Relaxed structures from a DFT study of Ru(EtCp)(dmpd) adsorbed on Ru(0001) precovered with 0.6 dmpd per nm²

They can include metastable forms and reference structures, such as a clean host or a free molecule. Learned potentials proposed many of the starting structures, and made any amorphous part.

A slab (C21H31Ru101), relaxed in rev-vdW-DF2 with the first 50 atoms held:
153
Lattice="13.5531 0 0 -6.7765 11.7373 0 0 0 30" pbc="T T F"
Ru 0 1.565 6
Ru 2.711 1.565 6
Ru 5.421 1.565 6
Ru 8.132 1.565 6
Ru 10.842 1.565 6
Ru -1.355 3.912 6
Ru 1.355 3.912 6
Ru 4.066 3.912 6
Ru 6.777 3.912 6
Ru 9.487 3.912 6
Ru -2.711 6.26 6
Ru 0 6.26 6
Ru 2.711 6.26 6
Ru 5.421 6.26 6
Ru 8.132 6.26 6
Ru -4.066 8.607 6
Ru -1.355 8.607 6
Ru 1.355 8.607 6
Ru 4.066 8.607 6
Ru 6.776 8.607 6
Ru -5.421 10.955 6
Ru -2.711 10.955 6
Ru 0 10.955 6
Ru 2.711 10.955 6
Ru 5.421 10.955 6
Ru 1.355 0.782 8.138
Ru 4.066 0.782 8.138
Ru 6.777 0.782 8.138
Ru 9.487 0.782 8.138
Ru 12.198 0.782 8.138
Ru 0 3.13 8.138
Ru 2.711 3.13 8.138
Ru 5.421 3.13 8.138
Ru 8.132 3.13 8.138
Ru 10.843 3.13 8.138
Ru -1.355 5.477 8.138
Ru 1.355 5.477 8.138
Ru 4.066 5.477 8.138
Ru 6.777 5.477 8.138
Ru 9.487 5.477 8.138
Ru -2.711 7.825 8.138
Ru 0 7.825 8.138
Ru 2.711 7.825 8.138
Ru 5.421 7.825 8.138
Ru 8.132 7.825 8.138
Ru -4.066 10.172 8.138
Ru -1.355 10.172 8.138
Ru 1.355 10.172 8.138
Ru 4.066 10.172 8.138
Ru 6.777 10.172 8.138
Ru 0.002 1.565 10.281
Ru 2.704 1.572 10.262
Ru 5.416 1.568 10.273
Ru 8.133 1.559 10.28
Ru 10.843 1.566 10.278
Ru -1.359 3.911 10.278
Ru 1.357 3.914 10.274
Ru 4.07 3.908 10.252
Ru 6.776 3.915 10.285
Ru 9.486 3.911 10.266
Ru -2.713 6.258 10.276
Ru -0.001 6.264 10.281
Ru 2.717 6.263 10.276
Ru 5.426 6.262 10.271
Ru 8.132 6.258 10.279
Ru -4.067 8.604 10.281
Ru -1.353 8.603 10.271
Ru 1.354 8.604 10.274
Ru 4.068 8.618 10.279
Ru 6.775 8.603 10.274
Ru -5.425 10.95 10.274
Ru 5.412 10.949 10.279
Ru -2.712 10.951 10.268
Ru -0.004 10.954 10.267
Ru 2.713 10.953 10.284
Ru 6.766 0.793 12.317
Ru 12.227 0.799 12.325
Ru -0.051 3.136 12.331
Ru 5.475 3.123 12.349
Ru 8.117 3.146 12.334
Ru 10.849 3.151 12.335
Ru -1.361 5.475 12.341
Ru 6.788 5.482 12.342
Ru 9.488 5.47 12.342
Ru -2.702 7.816 12.342
Ru -0.02 7.81 12.335
Ru 2.71 7.824 12.322
Ru 5.438 7.812 12.333
Ru 8.129 7.828 12.341
Ru -1.344 10.143 12.323
Ru 6.761 10.139 12.335
Ru 1.326 0.75 12.351
Ru 4.074 0.748 12.405
Ru 9.492 0.814 12.372
Ru 2.665 3.152 12.443
Ru 1.342 5.503 12.356
Ru 4.077 5.503 12.358
Ru -4.073 10.137 12.354
Ru 1.331 10.15 12.373
Ru 4.093 10.162 12.372
C 2.799 4.652 14.127
C 2.786 0.152 14.155
H 1.76 0.612 14.307
H 8.749 0.65 14.27
H 1.115 10.884 14.277
C 3.874 2.425 14.359
H 3.799 5.151 14.355
C 3.938 0.973 14.527
H 4.858 2.94 14.511
H 1.978 5.289 14.531
C 2.699 3.252 14.564
H 3.069 7.47 14.614
H -4 10.869 14.591
H 12.638 0.902 14.694
C 9.585 0.851 14.985
C 1.398 10.044 14.957
C 3.906 10.325 15.131
C 10.735 0.028 15.204
H 9.679 1.909 15.243
H 0.63 3.32 15.191
H 0.562 9.386 15.205
C 2.711 9.516 15.174
H -1.618 11.057 15.206
H 5.979 0.903 15.251
C 5.013 0.394 15.411
H 4.829 9.808 15.41
C 1.598 2.924 15.543
C 2.871 8.067 15.537
C 12.039 0.659 15.602
H 1.485 1.85 15.732
H 1.953 7.669 15.991
H 11.87 1.61 16.128
H 3.728 7.897 16.206
H 5.876 11.727 16.224
H 4.739 0.511 16.478
H 1.829 3.405 16.512
Ru 2.409 11.136 16.578
H 7.426 1.402 17.811
H -0.133 10.559 17.953
C 8.06 0.556 18.065
C 0.868 10.931 18.158
C 9.466 0.602 18.369
H 10.083 1.499 18.399
C 2.002 10.137 18.516
C 3.144 11.002 18.648
H 2.006 9.058 18.658
H 4.753 9.6 18.731
H 5.257 11.294 18.691
C 4.511 10.604 19.117
C 4.618 10.608 20.648
H 5.622 10.302 20.972
H 3.89 9.913 21.093
H 4.415 11.609 21.055

A slab (C21H31Ru101), relaxed in rev-vdW-DF2 with the first 50 atoms held:
153
Lattice="13.5531 0 0 -6.7765 11.7373 0 0 0 30" pbc="T T F"
Ru 0 1.565 6
Ru 2.711 1.565 6
Ru 5.421 1.565 6
Ru 8.132 1.565 6
Ru 10.842 1.565 6
Ru -1.355 3.912 6
Ru 1.355 3.912 6
Ru 4.066 3.912 6
Ru 6.777 3.912 6
Ru 9.487 3.912 6
Ru -2.711 6.26 6
Ru 0 6.26 6
Ru 2.711 6.26 6
Ru 5.421 6.26 6
Ru 8.132 6.26 6
Ru -4.066 8.607 6
Ru -1.355 8.607 6
Ru 1.355 8.607 6
Ru 4.066 8.607 6
Ru 6.776 8.607 6
Ru -5.421 10.955 6
Ru -2.711 10.955 6
Ru 0 10.955 6
Ru 2.711 10.955 6
Ru 5.421 10.955 6
Ru 1.355 0.782 8.138
Ru 4.066 0.782 8.138
Ru 6.777 0.782 8.138
Ru 9.487 0.782 8.138
Ru 12.198 0.782 8.138
Ru 0 3.13 8.138
Ru 2.711 3.13 8.138
Ru 5.421 3.13 8.138
Ru 8.132 3.13 8.138
Ru 10.843 3.13 8.138
Ru -1.355 5.477 8.138
Ru 1.355 5.477 8.138
Ru 4.066 5.477 8.138
Ru 6.777 5.477 8.138
Ru 9.487 5.477 8.138
Ru -2.711 7.825 8.138
Ru 0 7.825 8.138
Ru 2.711 7.825 8.138
Ru 5.421 7.825 8.138
Ru 8.132 7.825 8.138
Ru -4.066 10.172 8.138
Ru -1.355 10.172 8.138
Ru 1.355 10.172 8.138
Ru 4.066 10.172 8.138
Ru 6.777 10.172 8.138
Ru -0.001 1.565 10.276
Ru 2.709 1.566 10.266
Ru 5.423 1.568 10.277
Ru 8.128 1.562 10.277
Ru 10.842 1.57 10.275
Ru -1.35 3.913 10.289
Ru 1.357 3.909 10.275
Ru 4.066 3.909 10.275
Ru 6.774 3.909 10.286
Ru 9.487 3.918 10.288
Ru -2.716 6.261 10.264
Ru -0.004 6.262 10.267
Ru 2.715 6.258 10.267
Ru 5.421 6.254 10.274
Ru 8.14 6.257 10.255
Ru -4.075 8.612 10.264
Ru -1.352 8.607 10.266
Ru 1.36 8.605 10.281
Ru 4.066 8.608 10.28
Ru 6.774 8.602 10.273
Ru -5.422 10.954 10.274
Ru -2.712 10.96 10.274
Ru 0.001 10.956 10.275
Ru 2.714 10.952 10.284
Ru 5.422 10.955 10.275
Ru 1.356 0.783 12.338
Ru 4.069 0.822 12.338
Ru 6.732 0.767 12.329
Ru 12.233 0.759 12.33
Ru 0.029 3.139 12.334
Ru 2.712 3.121 12.342
Ru 5.415 3.13 12.34
Ru -1.321 5.48 12.327
Ru 1.355 5.481 12.338
Ru 4.025 5.457 12.335
Ru 9.508 5.482 12.341
Ru 0.039 7.804 12.333
Ru 2.711 7.824 12.341
Ru 1.352 10.145 12.333
Ru 4.079 10.147 12.332
Ru 6.754 10.216 12.333
Ru 9.495 0.752 12.362
Ru 8.105 3.128 12.358
Ru 10.87 3.147 12.378
Ru 6.741 5.462 12.363
Ru -2.678 7.838 12.404
Ru 5.393 7.813 12.366
Ru 8.092 7.853 12.441
Ru -4.059 10.222 12.354
Ru -1.327 10.193 12.354
C 6.81 6.994 14.128
C -2.834 9.261 14.143
C 9.401 2.388 14.346
C 9.282 7.187 14.341
H -3.745 9.928 14.294
H 8.405 2.921 14.356
H 6.867 5.878 14.356
H 9.33 6.073 14.481
H 5.848 7.38 14.542
C -2.978 7.857 14.523
C 7.977 7.779 14.563
H -1.959 9.776 14.592
H 8.716 0.232 14.738
C 9.529 0.96 14.711
C 10.656 3.043 14.747
H 10.786 4.119 14.852
H 0.046 2.028 14.959
H 6.902 9.55 15.186
C 10.84 0.799 15.319
C 11.523 2.051 15.348
H -1.918 6.141 15.304
H -0.952 7.63 15.254
H -0.393 4.402 15.422
C -1.962 7.233 15.443
C 7.719 8.899 15.542
H 4.478 11.584 15.648
H -4.956 9.524 15.733
C -0.625 2.276 15.812
C -0.326 3.7 16.269
H 6.947 3.115 16.433
H 8.018 5.213 16.355
H -2.224 7.433 16.5
H 7.406 8.461 16.508
H -0.388 1.542 16.6
Ru 9.62 2.11 16.581
H 0.699 3.772 16.661
H -1.026 4.03 17.054
C 7.622 2.716 17.201
C 8.516 5.098 17.328
H 9.512 5.563 17.273
C 8.579 3.642 17.721
H 7.16 1.95 17.819
H 7.917 5.66 18.065
C 9.314 0.756 18.217
H 3.039 11.521 18.16
H 8.27 0.677 18.521
C 9.716 3.202 18.477
H 11.963 0.693 18.73
C 10.142 1.846 18.653
H 10.447 3.975 18.737
H -1.343 2.442 18.995
C 11.532 1.597 19.183
H 11.491 1.427 20.271

A slab (C21H31Ru101), relaxed in rev-vdW-DF2 with the first 50 atoms held:
153
Lattice="13.5531 0 0 -6.7765 11.7373 0 0 0 30" pbc="T T F"
Ru 0 1.565 6
Ru 2.711 1.565 6
Ru 5.421 1.565 6
Ru 8.132 1.565 6
Ru 10.842 1.565 6
Ru -1.355 3.912 6
Ru 1.355 3.912 6
Ru 4.066 3.912 6
Ru 6.777 3.912 6
Ru 9.487 3.912 6
Ru -2.711 6.26 6
Ru 0 6.26 6
Ru 2.711 6.26 6
Ru 5.421 6.26 6
Ru 8.132 6.26 6
Ru -4.066 8.607 6
Ru -1.355 8.607 6
Ru 1.355 8.607 6
Ru 4.066 8.607 6
Ru 6.776 8.607 6
Ru -5.421 10.955 6
Ru -2.711 10.955 6
Ru 0 10.955 6
Ru 2.711 10.955 6
Ru 5.421 10.955 6
Ru 1.355 0.782 8.138
Ru 4.066 0.782 8.138
Ru 6.777 0.782 8.138
Ru 9.487 0.782 8.138
Ru 12.198 0.782 8.138
Ru 0 3.13 8.138
Ru 2.711 3.13 8.138
Ru 5.421 3.13 8.138
Ru 8.132 3.13 8.138
Ru 10.843 3.13 8.138
Ru -1.355 5.477 8.138
Ru 1.355 5.477 8.138
Ru 4.066 5.477 8.138
Ru 6.777 5.477 8.138
Ru 9.487 5.477 8.138
Ru -2.711 7.825 8.138
Ru 0 7.825 8.138
Ru 2.711 7.825 8.138
Ru 5.421 7.825 8.138
Ru 8.132 7.825 8.138
Ru -4.066 10.172 8.138
Ru -1.355 10.172 8.138
Ru 1.355 10.172 8.138
Ru 4.066 10.172 8.138
Ru 6.777 10.172 8.138
Ru 0.004 1.565 10.278
Ru 2.708 1.568 10.266
Ru 5.423 1.568 10.277
Ru 8.134 1.565 10.285
Ru 10.846 1.571 10.278
Ru -1.353 3.912 10.279
Ru 1.356 3.91 10.269
Ru 4.063 3.912 10.267
Ru 6.777 3.909 10.271
Ru 9.487 3.915 10.279
Ru -2.719 6.262 10.271
Ru -0.004 6.268 10.264
Ru 2.715 6.26 10.273
Ru 5.421 6.255 10.269
Ru 8.138 6.257 10.257
Ru -4.075 8.609 10.264
Ru -1.353 8.606 10.261
Ru 1.358 8.602 10.282
Ru 4.064 8.618 10.289
Ru 6.776 8.604 10.272
Ru 5.414 10.95 10.289
Ru -5.423 10.954 10.275
Ru -2.712 10.959 10.276
Ru 0.002 10.955 10.287
Ru 2.714 10.957 10.288
Ru 1.363 0.781 12.335
Ru 4.069 0.82 12.337
Ru 6.726 0.809 12.331
Ru 12.241 0.802 12.334
Ru 0.004 3.142 12.337
Ru 2.712 3.127 12.339
Ru 5.427 3.131 12.334
Ru 8.12 3.142 12.333
Ru 10.85 3.158 12.334
Ru -1.327 5.457 12.331
Ru 1.349 5.476 12.334
Ru 4.031 5.452 12.331
Ru 0.025 7.786 12.325
Ru 2.713 7.78 12.328
Ru -1.357 10.195 12.342
Ru 6.771 10.21 12.329
Ru 9.497 0.817 12.37
Ru 9.514 5.434 12.356
Ru 6.745 5.457 12.364
Ru -2.676 7.833 12.408
Ru 5.405 7.806 12.357
Ru 8.093 7.851 12.436
Ru 1.342 10.146 12.372
Ru -4.062 10.219 12.355
Ru 4.086 10.167 12.373
C 6.833 6.971 14.128
C -2.825 9.236 14.164
H 8.711 0.652 14.265
C 9.306 7.15 14.347
H -3.738 9.891 14.317
H 1.096 10.876 14.273
H 6.892 5.855 14.36
H 9.354 6.038 14.492
H 5.875 7.358 14.546
C -2.957 7.822 14.524
H 12.666 0.833 14.646
C 8.004 7.751 14.559
H -1.955 9.756 14.612
H 2.973 7.416 14.69
C 9.572 0.854 14.948
C 1.383 10.044 14.961
H 7.071 9.632 15.104
C 3.887 10.318 15.107
C 10.72 0.025 15.161
H 9.677 1.91 15.206
H -0.918 7.557 15.205
H 0.544 9.398 15.232
C 2.692 9.508 15.179
H -1.908 6.084 15.27
C -1.93 7.176 15.419
H 4.808 9.809 15.406
C 12.028 0.655 15.547
C 7.756 8.879 15.533
C 2.845 8.069 15.585
H -4.878 9.396 15.836
H 11.872 1.638 16.011
H 1.944 7.709 16.102
H 12.616 0.012 16.22
H 3.725 7.914 16.228
H 7.289 8.47 16.448
H -2.164 7.375 16.483
Ru 2.419 11.144 16.564
H 7.685 1.568 17.876
H -0.16 10.834 17.967
C 8.223 0.652 18.106
C 0.881 11.082 18.161
C 9.628 0.534 18.383
H 10.341 1.357 18.427
C 1.927 10.154 18.47
H 1.813 9.077 18.582
H 4.596 9.302 18.628
C 3.161 10.883 18.608
H 5.294 10.927 18.607
C 4.481 10.32 19.038
C 4.62 10.28 20.566
H 5.595 9.867 20.862
H 3.833 9.657 21.015
H 4.532 11.289 20.994

A slab (C21H31Ru101), relaxed in rev-vdW-DF2 with the first 50 atoms held:
153
Lattice="13.5531 0 0 -6.7765 11.7373 0 0 0 30" pbc="T T F"
Ru 0 1.565 6
Ru 2.711 1.565 6
Ru 5.421 1.565 6
Ru 8.132 1.565 6
Ru 10.842 1.565 6
Ru -1.355 3.912 6
Ru 1.355 3.912 6
Ru 4.066 3.912 6
Ru 6.777 3.912 6
Ru 9.487 3.912 6
Ru -2.711 6.26 6
Ru 0 6.26 6
Ru 2.711 6.26 6
Ru 5.421 6.26 6
Ru 8.132 6.26 6
Ru -4.066 8.607 6
Ru -1.355 8.607 6
Ru 1.355 8.607 6
Ru 4.066 8.607 6
Ru 6.776 8.607 6
Ru -5.421 10.955 6
Ru -2.711 10.955 6
Ru 0 10.955 6
Ru 2.711 10.955 6
Ru 5.421 10.955 6
Ru 1.355 0.782 8.138
Ru 4.066 0.782 8.138
Ru 6.777 0.782 8.138
Ru 9.487 0.782 8.138
Ru 12.198 0.782 8.138
Ru 0 3.13 8.138
Ru 2.711 3.13 8.138
Ru 5.421 3.13 8.138
Ru 8.132 3.13 8.138
Ru 10.843 3.13 8.138
Ru -1.355 5.477 8.138
Ru 1.355 5.477 8.138
Ru 4.066 5.477 8.138
Ru 6.777 5.477 8.138
Ru 9.487 5.477 8.138
Ru -2.711 7.825 8.138
Ru 0 7.825 8.138
Ru 2.711 7.825 8.138
Ru 5.421 7.825 8.138
Ru 8.132 7.825 8.138
Ru -4.066 10.172 8.138
Ru -1.355 10.172 8.138
Ru 1.355 10.172 8.138
Ru 4.066 10.172 8.138
Ru 6.777 10.172 8.138
Ru 5.421 1.572 10.249
Ru -5.435 10.959 10.226
Ru -0.007 1.575 10.272
Ru 2.714 1.559 10.278
Ru 8.14 1.565 10.269
Ru 10.837 1.56 10.276
Ru -1.353 3.917 10.276
Ru 1.36 3.913 10.277
Ru 4.072 3.912 10.275
Ru 6.775 3.914 10.276
Ru 9.487 3.912 10.27
Ru -2.71 6.261 10.273
Ru -0.001 6.257 10.277
Ru 2.711 6.274 10.284
Ru 5.421 6.262 10.267
Ru 8.128 6.258 10.277
Ru -4.065 8.61 10.269
Ru -1.352 8.606 10.282
Ru 1.36 8.604 10.284
Ru 4.056 8.6 10.281
Ru 6.776 8.612 10.272
Ru 5.424 10.949 10.282
Ru -2.716 10.95 10.267
Ru 0.001 10.954 10.295
Ru 2.717 10.956 10.272
Ru 1.33 0.802 12.346
Ru 9.497 0.796 12.332
Ru 12.172 0.809 12.331
Ru -0.003 3.126 12.334
Ru 10.848 3.126 12.34
Ru 2.682 3.156 12.326
Ru 8.177 3.151 12.33
Ru 1.361 5.441 12.329
Ru -1.372 5.464 12.333
Ru 4.083 5.475 12.332
Ru 6.772 5.48 12.338
Ru 9.484 5.481 12.34
Ru -2.725 7.793 12.326
Ru 5.438 7.81 12.334
Ru 8.13 7.79 12.327
Ru -1.37 10.154 12.342
Ru 4.106 10.19 12.325
Ru 6.764 10.153 12.349
Ru 6.815 0.805 12.357
Ru 5.427 3.176 12.368
Ru -0.017 7.8 12.372
Ru 2.736 7.809 12.377
Ru -4.072 10.147 12.413
Ru 1.378 10.195 12.362
Ru 4.083 0.815 12.47
C 5.459 1.557 14.094
C -5.198 10.999 14.136
H 1.441 0.385 14.282
H 6.417 0.967 14.325
H -0.208 8.505 14.276
H 0.674 10 14.258
C -2.687 11.253 14.354
H 5.608 2.606 14.468
C -3.901 10.441 14.525
H -1.742 10.658 14.486
C 4.219 0.941 14.586
H 7.475 10.486 14.578
H 1.585 5.035 14.702
H 4.585 10.144 14.689
C 0.05 7.686 14.995
C 1.51 10.191 14.977
C 2.559 7.904 15.148
H 3.236 2.766 15.199
H -0.804 7.053 15.245
C 1.348 7.121 15.211
C 2.645 9.345 15.199
H 1.638 11.249 15.222
H -4.681 8.564 15.277
H -2.906 8.691 15.317
H 3.473 7.373 15.429
C -3.844 9.256 15.457
C 3.375 1.731 15.554
C 1.469 5.676 15.607
C 3.961 9.954 15.594
H 2.385 1.291 15.726
H 0.558 5.331 16.116
H 3.813 10.928 16.08
H 2.347 5.496 16.244
H 4.542 9.29 16.251
H 3.894 1.774 16.53
H -3.887 9.592 16.512
Ru 1.085 8.779 16.586
H 6.493 0.222 17.147
H -1.71 10.92 17.072
C -0.872 11.224 17.72
H -1.481 8.329 17.965
C -0.021 10.028 18.02
C -0.468 8.675 18.163
C 1.388 10.035 18.34
H 2.026 10.917 18.344
C 0.634 7.856 18.559
H 0.602 6.783 18.735
C 1.789 8.697 18.671
H 4.745 1.014 18.768
C 5.366 0.138 19.002
H 2.784 8.382 18.974
H -2.024 11.165 19.575
H 6.19 0.469 19.651

A slab (C21H31Ru101), relaxed in rev-vdW-DF2 with the first 50 atoms held:
153
Lattice="13.5531 0 0 -6.7765 11.7373 0 0 0 30" pbc="T T F"
Ru 0 1.565 6
Ru 2.711 1.565 6
Ru 5.421 1.565 6
Ru 8.132 1.565 6
Ru 10.842 1.565 6
Ru -1.355 3.912 6
Ru 1.355 3.912 6
Ru 4.066 3.912 6
Ru 6.777 3.912 6
Ru 9.487 3.912 6
Ru -2.711 6.26 6
Ru 0 6.26 6
Ru 2.711 6.26 6
Ru 5.421 6.26 6
Ru 8.132 6.26 6
Ru -4.066 8.607 6
Ru -1.355 8.607 6
Ru 1.355 8.607 6
Ru 4.066 8.607 6
Ru 6.776 8.607 6
Ru -5.421 10.955 6
Ru -2.711 10.955 6
Ru 0 10.955 6
Ru 2.711 10.955 6
Ru 5.421 10.955 6
Ru 1.355 0.782 8.138
Ru 4.066 0.782 8.138
Ru 6.777 0.782 8.138
Ru 9.487 0.782 8.138
Ru 12.198 0.782 8.138
Ru 0 3.13 8.138
Ru 2.711 3.13 8.138
Ru 5.421 3.13 8.138
Ru 8.132 3.13 8.138
Ru 10.843 3.13 8.138
Ru -1.355 5.477 8.138
Ru 1.355 5.477 8.138
Ru 4.066 5.477 8.138
Ru 6.777 5.477 8.138
Ru 9.487 5.477 8.138
Ru -2.711 7.825 8.138
Ru 0 7.825 8.138
Ru 2.711 7.825 8.138
Ru 5.421 7.825 8.138
Ru 8.132 7.825 8.138
Ru -4.066 10.172 8.138
Ru -1.355 10.172 8.138
Ru 1.355 10.172 8.138
Ru 4.066 10.172 8.138
Ru 6.777 10.172 8.138
Ru 0.002 1.568 10.273
Ru 2.711 1.566 10.276
Ru 5.419 1.567 10.268
Ru 8.132 1.568 10.277
Ru 10.844 1.565 10.28
Ru -1.357 3.913 10.286
Ru 1.36 3.915 10.279
Ru 4.068 3.911 10.274
Ru 6.774 3.912 10.272
Ru 9.487 3.906 10.278
Ru -2.705 6.257 10.257
Ru -0.008 6.261 10.27
Ru 2.707 6.264 10.265
Ru 5.422 6.261 10.271
Ru 8.129 6.256 10.271
Ru -4.069 8.605 10.277
Ru -1.364 8.608 10.266
Ru 1.358 8.607 10.269
Ru 4.07 8.607 10.279
Ru 6.774 8.609 10.279
Ru -5.421 10.956 10.278
Ru -2.714 10.955 10.28
Ru 0.001 10.962 10.278
Ru 2.712 10.957 10.284
Ru 5.423 10.957 10.278
Ru 1.358 0.785 12.344
Ru 4.064 0.786 12.339
Ru 6.776 0.813 12.335
Ru 9.486 0.777 12.341
Ru 12.202 0.781 12.34
Ru 0.009 3.135 12.338
Ru 2.711 3.134 12.342
Ru 5.413 3.124 12.338
Ru 8.138 3.129 12.342
Ru 10.847 3.117 12.343
Ru 1.38 5.458 12.332
Ru 4.063 5.481 12.337
Ru 6.733 5.469 12.334
Ru 2.751 7.805 12.332
Ru 5.42 7.828 12.341
Ru -4.09 10.22 12.337
Ru 4.077 10.173 12.343
Ru 6.775 10.178 12.341
Ru -1.326 5.441 12.351
Ru 9.463 5.46 12.359
Ru -2.756 7.849 12.443
Ru 0.031 7.839 12.407
Ru 8.099 7.816 12.361
Ru -1.348 10.217 12.354
Ru 1.38 10.194 12.353
C -4.005 6.974 14.122
C -0.104 9.231 14.164
H 9.609 5.852 14.34
C -1.536 7.154 14.349
H -1.015 9.891 14.311
H -1.486 6.042 14.492
H 8.586 7.356 14.538
C -0.245 7.823 14.531
C -2.84 7.751 14.57
H 0.772 9.745 14.61
H 8.058 3.358 14.761
H 6.647 5.394 15.039
H 6.381 2.937 15.125
H 11.193 3.6 15.077
H 0.822 6.08 15.245
H 1.79 7.577 15.232
H -3.936 9.501 15.222
C 0.783 7.169 15.417
H 11.858 1.998 15.488
H 9.086 1.054 15.605
H -0.658 3.431 15.585
C 7.29 3.392 15.572
C -3.1 8.863 15.556
H -2.231 9.504 15.74
C -1.685 3.061 15.768
C 7.002 4.842 15.93
H 7.905 5.339 16.312
C 8.611 1.366 16.536
H 0.53 7.335 16.481
H -3.387 8.414 16.526
C 7.764 2.517 16.689
H 6.213 4.925 16.693
H -2.898 5.196 16.778
C 11.475 3.247 17.211
C 10.809 4.463 17.58
H 11.944 1.223 17.716
C 8.698 0.693 17.798
H 8.955 6.328 17.903
Ru 9.543 2.729 18.019
H 2.502 11.536 18.007
C 7.347 2.553 18.067
C 11.642 2.18 18.153
H 6.679 3.286 18.515
C 7.919 1.421 18.743
C 10.084 4.688 18.795
C 9.208 5.913 18.89
H 12.063 2.351 19.143
H 8.273 5.688 19.423
H -3.823 6.698 19.464
H 7.792 1.166 19.792
C 10.101 3.727 19.86
H 11.034 3.35 20.276
H 9.325 3.872 20.62
